Relaxed point defects in MgZr4N5 (I4/m)

Each is one defect in a periodic cell, named by the atoms that it adds and removes. Nearby atoms may have rearranged, and its site needn't be the most stable one. Unless it was free, the lattice is the bulk crystal's, which may come from another functional.

One interstitial Si atom (Mg8N40SiZr32), relaxed in r2SCAN with the lattice free:
81
Lattice="-7.2418 7.2357 -0.0163 7.2327 0.0115 -9.1468 14.4397 -14.4742 -18.2957" pbc="T T T"
Zr 15.226 -9.448 -25.181
N 14.468 -7.283 -25.185
N 18.816 -13.071 -25.105
Zr 15.949 -11.658 -22.892
N 15.168 -9.445 -22.891
N 12.312 -7.985 -22.891
Mg 14.452 -7.288 -22.919
Zr 11.596 -5.832 -22.887
N 10.856 -3.647 -22.907
N 16.013 -11.572 -20.588
N 13.03 -10.142 -20.594
Zr 15.22 -9.489 -20.585
Zr 12.31 -8.016 -20.613
N 14.409 -7.304 -20.612
Zr 9.387 -6.525 -20.613
N 11.547 -5.824 -20.597
Mg 10.848 -3.65 -20.593
N 13.81 -12.342 -18.257
Zr 12.992 -10.139 -18.276
Zr 10.1 -8.743 -18.273
N 12.317 -7.97 -18.31
N 9.403 -6.569 -18.311
Zr 11.605 -5.823 -18.316
Zr 8.695 -4.412 -18.306
N 10.869 -3.663 -18.299
N 7.937 -2.227 -18.315
Mg 7.222 -0.052 -18.304
N 10.946 -10.687 -18.017
N 11.557 -5.796 -16.106
Mg 10.856 -10.876 -15.957
N 10.14 -8.692 -15.988
Zr 12.339 -8.017 -16.009
Zr 9.4 -6.522 -16.027
Zr 6.495 -5.117 -16.007
N 8.69 -4.363 -16.03
Mg 10.864 -3.646 -16.036
N 5.82 -2.961 -16.001
Zr 7.999 -2.188 -16.022
N 7.246 -0.049 -16.021
Zr 4.433 1.371 -13.914
N 9.355 -6.589 -13.77
N 6.526 -5.124 -13.751
Zr 5.765 -2.901 -13.755
N 5.096 -0.771 -13.766
Zr 10.092 -8.739 -13.733
Zr 8.695 -4.417 -13.74
N 7.942 -2.195 -13.746
Mg 7.25 -0.035 -13.738
N 8.413 -4.296 -11.597
Zr 6.457 -5.115 -11.456
Zr 7.978 -2.174 -11.462
N 2.887 -1.55 -11.46
Zr 2.015 0.623 -11.473
Si 4.343 1.519 -11.49
N 5.762 -2.989 -11.449
Zr 5.086 -0.852 -11.435
N 3.156 2.231 -10.554
Zr 1.604 2.786 -9.263
N 6.553 -5.106 -9.175
Zr 2.868 -1.487 -9.161
N 0.741 5.002 -9.178
Mg 0.021 7.203 -9.166
Zr 5.812 -2.912 -9.142
N 5.124 -0.788 -9.121
N 2.06 0.526 -9.076
Zr 4.423 1.394 -9.005
N 2.933 -1.509 -6.88
Zr 5.088 -0.819 -6.852
Zr 2.162 0.702 -6.877
Zr -0.703 2.104 -6.913
N 1.482 2.877 -6.908
N -1.424 4.267 -6.897
N -0.627 2.118 -4.651
N 3.618 -3.622 -4.645
Zr 2.875 -1.475 -4.618
N 2.179 0.65 -4.594
Zr -1.413 4.327 -4.614
Mg -3.569 3.859 -2.46
N 0.067 -0.073 -2.297
Zr -0.552 2.111 -2.325
N -4.313 5.761 -2.308
